Relaxed structures from a DFT study of a stack of α-In2Se3-type In2S3 (fourfold side up), α-In2Se3-type In2S3 (fourfold side up) and α-In2Se3-type In2S3 (fourfold side down) (bottom to top) in AcBbA BaCcB CaAbC stacking; sites lettered from the bottom, anions in capitals

They can include metastable forms, forms that only their symmetry keeps from distorting, and reference structures, such as a clean host or a free molecule. Many lattices were held, and may come from another functional.

A free-standing sheet (6 In and 9 S atoms), relaxed in r2SCAN+rVV10:
15
Lattice="3.3495 -1.9338 0 3.3495 1.9338 0 0 0 40" pbc="T T F"
S 0 0 7.438
In 4.466 0 8.644
S 2.233 0 10.27
In 2.233 0 12.657
S 0 0 13.794
S 2.233 0 16.824
In 0 0 18.028
S 4.466 0 19.651
In 4.466 0 22.038
S 2.233 0 23.177
S 4.466 0 26.2
In 0 0 27.344
S 0 0 29.727
In 2.233 0 31.357
S 4.466 0 32.56

A free-standing sheet (6 In and 9 S atoms), relaxed in rev-vdW-DF2:
15
Lattice="3.3693 -1.9453 0 3.3693 1.9453 0 0 0 40" pbc="T T F"
S 0 0 7.408
In 4.492 0 8.635
S 2.246 0 10.256
In 2.246 0 12.666
S 0 0 13.823
S 2.246 0 16.797
In 0 0 18.023
S 4.492 0 19.641
In 4.492 0 22.052
S 2.246 0 23.212
S 4.492 0 26.166
In 0 0 27.331
S 0 0 29.736
In 2.246 0 31.363
S 4.492 0 32.584

A free-standing sheet (6 In and 9 S atoms), relaxed in optB86b-vdW:
15
Lattice="3.3621 -1.9411 0 3.3621 1.9411 0 0 0 40" pbc="T T F"
S 0 0 7.402
In 4.483 0 8.63
S 2.241 0 10.252
In 2.241 0 12.66
S 0 0 13.82
S 2.241 0 16.796
In 0 0 18.024
S 4.483 0 19.642
In 4.483 0 22.051
S 2.241 0 23.214
S 4.483 0 26.168
In 0 0 27.336
S 0 0 29.74
In 2.241 0 31.366
S 4.483 0 32.59

A free-standing sheet (6 In and 9 S atoms), relaxed in LDA:
15
Lattice="3.3121 -1.9122 0 3.3121 1.9122 0 0 0 40" pbc="T T F"
S 0 0 7.678
In 4.416 0 8.888
S 2.208 0 10.475
In 2.208 0 12.852
S 0 0 13.995
S 2.208 0 16.847
In 0 0 18.06
S 4.416 0 19.643
In 4.416 0 22.02
S 2.208 0 23.167
S 4.416 0 25.991
In 0 0 27.143
S 0 0 29.515
In 2.208 0 31.107
S 4.416 0 32.312
